Relaxed surfaces of Sc7N12Hf8Pb6 (C2/m)

Miller indices refer to the conventional cell with roughly a = 5.6 Å, b = 9.7 Å, c = 18.9 Å, beta = 95.7°. A slab's termination, or an adsorbate's site, needn't be the most stable one. Unless it was free, the lattice is the bulk crystal's, which may come from another functional.

A (001) slab (8 Hf, 12 N, 6 Pb and 7 Sc atoms), relaxed in r2SCAN:
33
Lattice="5.6081 0 0 2.8083 4.8543 0 0 0 30.4765" pbc="T T F"
Pb 0.945 1.583 7.468
Pb 3.75 3.222 7.471
Pb 6.573 4.829 7.468
Sc 2.818 1.595 10.14
Sc 5.625 3.213 10.14
Hf 2.821 4.832 10.167
N 4.691 1.59 11.374
N 1.889 3.219 11.374
N 4.684 4.831 11.374
Hf 0.956 1.607 12.632
Hf 3.762 3.201 12.633
Hf 6.546 4.832 12.632
N 2.819 1.595 13.946
N 5.624 3.213 13.946
N 2.821 4.831 13.932
Sc 4.688 1.595 15.238
Sc 1.883 3.212 15.238
Sc 4.693 4.833 15.238
N 0.949 1.595 16.531
N 3.755 3.213 16.545
N 6.56 4.831 16.531
Hf 2.812 1.583 17.845
Hf 5.638 3.213 17.845
Hf 2.814 4.844 17.843
N 4.685 1.601 19.102
N 1.892 3.213 19.103
N 4.687 4.826 19.103
Sc 0.95 1.596 20.336
Hf 3.755 3.212 20.309
Sc 6.56 4.831 20.336
Pb 2.824 1.607 23.008
Pb 5.611 3.215 23.008
Pb 2.826 4.823 23.005
